Relaxed surfaces of MgTi2B6 (P6/mmm)

Miller indices refer to the conventional cell with roughly a = 3.0 Å, c = 20.0 Å. A slab's termination, or an adsorbate's site, needn't be the most stable one. Unless it was free, the lattice is the bulk crystal's, which may come from another functional.

A (0001) slab (24 B, 4 Mg and 8 Ti atoms), relaxed in RPBE with the first 17 atoms held:
36
Lattice="3.0583 0 0 0 5.2972 0 0 0 34.9106" pbc="T T F"
Mg 0 0 6.275
B 1.529 0.922 7.891
B 0 1.779 7.896
B 0 3.519 7.896
B 1.529 4.375 7.891
Mg 0 0 9.666
Mg 1.529 2.649 9.666
B 1.529 0.883 11.512
B 0 1.766 11.512
B 0 3.531 11.512
B 1.529 4.414 11.512
Ti 0 0 13.132
Ti 1.529 2.649 13.132
B 1.529 0.883 14.745
B 0 1.766 14.745
B 0 3.531 14.745
B 1.529 4.414 14.745
Ti 0 0 16.364
Ti 1.529 2.649 16.363
B 1.529 0.883 17.987
B 0 1.766 17.988
B 0 3.532 17.988
B 1.529 4.414 17.987
Ti 0 0 19.607
Ti 1.529 2.649 19.61
B 1.529 0.882 21.23
B 0 1.764 21.228
B 0 3.533 21.228
B 1.529 4.415 21.23
Ti 0 0 22.865
Ti 1.529 2.649 22.863
B 1.529 0.871 24.431
B 0 1.744 24.438
B 0 3.553 24.438
B 1.529 4.426 24.431
Mg 1.529 2.649 26.101

A (0001) slab with Cl added as an adsorbate (48 B, 1 Cl, 8 Mg and 16 Ti atoms), relaxed in RPBE with the first 38 atoms held:
73
Lattice="3.0583 5.2972 0 -3.0583 5.2972 0 0 0 34.9106" pbc="T T F"
Mg -1.529 2.649 6.307
Mg 1.529 2.649 6.307
B 0 1.744 7.969
B 0 3.553 7.969
B -1.529 4.426 7.976
B 1.529 4.426 7.976
B -1.529 6.168 7.976
B 1.529 6.168 7.976
B 0 7.041 7.969
B 0 8.85 7.969
Ti 0 0 9.543
Ti -1.529 2.649 9.544
Ti 1.529 2.649 9.544
Ti 0 5.297 9.543
B 0 1.766 11.178
B 0 3.531 11.178
B -1.529 4.414 11.178
B 1.529 4.414 11.178
B -1.529 6.18 11.178
B 1.529 6.18 11.178
B 0 7.063 11.178
B 0 8.829 11.178
Ti 0 0 12.792
Ti -1.529 2.649 12.792
Ti 1.529 2.649 12.792
Ti 0 5.297 12.792
B 0 1.766 14.422
B 0 3.531 14.422
B -1.529 4.414 14.422
B 1.529 4.414 14.422
B -1.529 6.18 14.422
B 1.529 6.18 14.422
B 0 7.063 14.422
B 0 8.829 14.422
Ti 0 0 16.053
Ti -1.529 2.649 16.053
Ti 1.529 2.649 16.053
Ti 0 5.297 16.053
B 0 1.766 17.667
B 0 3.532 17.667
B -1.529 4.414 17.666
B 1.529 4.414 17.666
B -1.529 6.18 17.666
B 1.529 6.18 17.666
B 0 7.063 17.667
B 0 8.829 17.667
Ti 0 0 19.282
Ti -1.529 2.649 19.282
Ti 1.529 2.649 19.282
Ti 0 5.297 19.282
B -0.001 1.766 20.896
B 0.001 3.531 20.896
B -1.529 4.413 20.903
B 1.529 4.414 20.892
B -1.529 6.181 20.903
B 1.529 6.18 20.892
B 0.001 7.064 20.896
B -0.001 8.828 20.896
Mg -3.058 5.297 22.746
Mg -0.001 5.297 22.746
Mg -1.529 2.649 22.767
Mg 1.529 2.648 22.767
B -0.007 1.779 24.527
B 0.007 3.518 24.527
B 1.529 4.388 24.464
B 1.529 6.207 24.464
B 0.007 7.077 24.527
B -0.007 8.815 24.527
B -1.529 4.376 24.573
B -1.529 6.219 24.573
Mg 0.067 5.297 26.111
Mg 2.991 5.297 26.111
Cl 1.529 5.297 28.049

A (0001) slab with Cl added as an adsorbate (48 B, 1 Cl, 8 Mg and 16 Ti atoms), relaxed in RPBE with the first 34 atoms held:
73
Lattice="3.0583 5.2972 0 -3.0583 5.2972 0 0 0 34.9106" pbc="T T F"
Mg 0 0 6.275
Mg 0 5.297 6.275
B 0 1.779 7.896
B 0 3.519 7.896
B -1.529 4.375 7.891
B 1.529 4.375 7.891
B -1.529 6.22 7.891
B 1.529 6.22 7.891
B 0 7.076 7.896
B 0 8.816 7.896
Mg 0 0 9.666
Mg -1.529 2.649 9.666
Mg 1.529 2.649 9.666
Mg 0 5.297 9.666
B 0 1.766 11.512
B 0 3.531 11.512
B -1.529 4.414 11.512
B 1.529 4.414 11.512
B -1.529 6.18 11.512
B 1.529 6.18 11.512
B 0 7.063 11.512
B 0 8.829 11.512
Ti 0 0 13.132
Ti -1.529 2.649 13.132
Ti 1.529 2.649 13.132
Ti 0 5.297 13.132
B 0 1.766 14.745
B 0 3.531 14.745
B -1.529 4.414 14.745
B 1.529 4.414 14.745
B -1.529 6.18 14.745
B 1.529 6.18 14.745
B 0 7.063 14.745
B 0 8.829 14.745
Ti 0 0 16.359
Ti -1.529 2.649 16.36
Ti 1.529 2.649 16.36
Ti 0 5.297 16.359
B 0 1.766 17.989
B 0 3.532 17.989
B -1.529 4.414 17.99
B 1.529 4.414 17.99
B -1.529 6.18 17.99
B 1.529 6.18 17.99
B 0 7.063 17.99
B 0 8.829 17.99
Ti 0 0 19.618
Ti -1.528 2.649 19.621
Ti 1.528 2.649 19.621
Ti 0 5.297 19.618
B 0 1.764 21.235
B 0 3.533 21.235
B -1.53 4.415 21.233
B 1.53 4.415 21.233
B -1.529 6.179 21.233
B 1.529 6.179 21.233
B 0 7.062 21.233
B 0 8.83 21.233
Ti -1.527 2.649 22.833
Ti 1.527 2.649 22.833
Ti 0 0.001 22.862
Ti 0 5.296 22.862
B -1.532 4.423 24.445
B 1.532 4.423 24.445
B -1.527 6.171 24.445
B 1.527 6.171 24.445
B 0 7.05 24.424
B 0 8.842 24.424
B 0 1.748 24.485
B 0 3.549 24.485
Mg -1.467 7.946 26.1
Mg 1.467 7.946 26.1
Cl 0 7.946 28.037

A (0001) slab with OH added as an adsorbate (48 B, 1 H, 8 Mg, 1 O and 16 Ti atoms), relaxed in RPBE with the first 38 atoms held:
74
Lattice="3.0583 5.2972 0 -3.0583 5.2972 0 0 0 34.9106" pbc="T T F"
Mg -1.529 2.649 6.307
Mg 1.529 2.649 6.307
B 0 1.744 7.969
B 0 3.553 7.969
B -1.529 4.426 7.976
B 1.529 4.426 7.976
B -1.529 6.168 7.976
B 1.529 6.168 7.976
B 0 7.041 7.969
B 0 8.85 7.969
Ti 0 0 9.543
Ti -1.529 2.649 9.544
Ti 1.529 2.649 9.544
Ti 0 5.297 9.543
B 0 1.766 11.178
B 0 3.531 11.178
B -1.529 4.414 11.178
B 1.529 4.414 11.178
B -1.529 6.18 11.178
B 1.529 6.18 11.178
B 0 7.063 11.178
B 0 8.829 11.178
Ti 0 0 12.792
Ti -1.529 2.649 12.792
Ti 1.529 2.649 12.792
Ti 0 5.297 12.792
B 0 1.766 14.422
B 0 3.531 14.422
B -1.529 4.414 14.422
B 1.529 4.414 14.422
B -1.529 6.18 14.422
B 1.529 6.18 14.422
B 0 7.063 14.422
B 0 8.829 14.422
Ti 0 0 16.053
Ti -1.529 2.649 16.053
Ti 1.529 2.649 16.053
Ti 0 5.297 16.053
B 0 1.766 17.667
B 0 3.532 17.667
B -1.529 4.414 17.667
B 1.529 4.414 17.666
B -1.529 6.18 17.667
B 1.529 6.18 17.666
B 0 7.063 17.667
B 0 8.829 17.667
Ti 0 0 19.283
Ti -1.529 2.649 19.283
Ti 1.529 2.648 19.283
Ti 0 5.297 19.283
B -0.001 1.766 20.896
B 0.001 3.531 20.895
B -1.529 4.413 20.906
B 1.529 4.414 20.889
B -1.529 6.181 20.906
B 1.529 6.18 20.889
B 0.001 7.063 20.896
B -0.001 8.828 20.895
Mg -1.529 2.651 22.769
Mg -3.056 5.297 22.75
Mg -0.003 5.297 22.75
Mg -1.529 7.943 22.768
B 1.529 4.39 24.448
B -0.009 1.781 24.535
B 0.009 3.517 24.532
B 1.529 6.204 24.452
B 0.009 7.078 24.535
B -0.009 8.814 24.532
B -1.529 4.378 24.602
B -1.529 6.217 24.603
Mg 0.105 5.297 26.127
Mg 2.954 5.297 26.127
O 1.529 5.335 27.547
H 1.529 4.875 28.395

A (0001) slab with OH added as an adsorbate (48 B, 1 H, 8 Mg, 1 O and 16 Ti atoms), relaxed in RPBE with the first 34 atoms held:
74
Lattice="3.0583 5.2972 0 -3.0583 5.2972 0 0 0 34.9106" pbc="T T F"
Mg 0 0 6.275
Mg 0 5.297 6.275
B 0 1.779 7.896
B 0 3.519 7.896
B -1.529 4.375 7.891
B 1.529 4.375 7.891
B -1.529 6.22 7.891
B 1.529 6.22 7.891
B 0 7.076 7.896
B 0 8.816 7.896
Mg 0 0 9.666
Mg -1.529 2.649 9.666
Mg 1.529 2.649 9.666
Mg 0 5.297 9.666
B 0 1.766 11.512
B 0 3.531 11.512
B -1.529 4.414 11.512
B 1.529 4.414 11.512
B -1.529 6.18 11.512
B 1.529 6.18 11.512
B 0 7.063 11.512
B 0 8.829 11.512
Ti 0 0 13.132
Ti -1.529 2.649 13.132
Ti 1.529 2.649 13.132
Ti 0 5.297 13.132
B 0 1.766 14.745
B 0 3.531 14.745
B -1.529 4.414 14.745
B 1.529 4.414 14.745
B -1.529 6.18 14.745
B 1.529 6.18 14.745
B 0 7.063 14.745
B 0 8.829 14.745
Ti 0 0 16.359
Ti -1.529 2.649 16.36
Ti 1.529 2.649 16.36
Ti 0 5.297 16.359
B 0 1.766 17.99
B 0 3.532 17.99
B -1.529 4.415 17.99
B 1.529 4.415 17.99
B -1.529 6.18 17.99
B 1.529 6.18 17.99
B 0 7.063 17.99
B 0 8.829 17.99
Ti 0 0 19.618
Ti -1.528 2.649 19.62
Ti 1.528 2.649 19.62
Ti 0 5.297 19.617
B 0 1.765 21.234
B 0 3.533 21.234
B -1.53 4.416 21.234
B 1.53 4.416 21.234
B -1.529 6.179 21.233
B 1.529 6.179 21.233
B 0 7.062 21.232
B 0 8.83 21.233
Ti -1.525 2.649 22.835
Ti 1.525 2.649 22.835
Ti 0 0.002 22.864
Ti 0 5.296 22.864
B -1.532 4.424 24.447
B 1.532 4.423 24.447
B -1.527 6.172 24.445
B 1.526 6.172 24.445
B 0 7.05 24.408
B 0 8.843 24.413
B 0 1.75 24.492
B 0 3.549 24.492
Mg -1.433 7.947 26.116
Mg 1.432 7.947 26.116
O 0 7.985 27.53
H 0.001 7.526 28.38
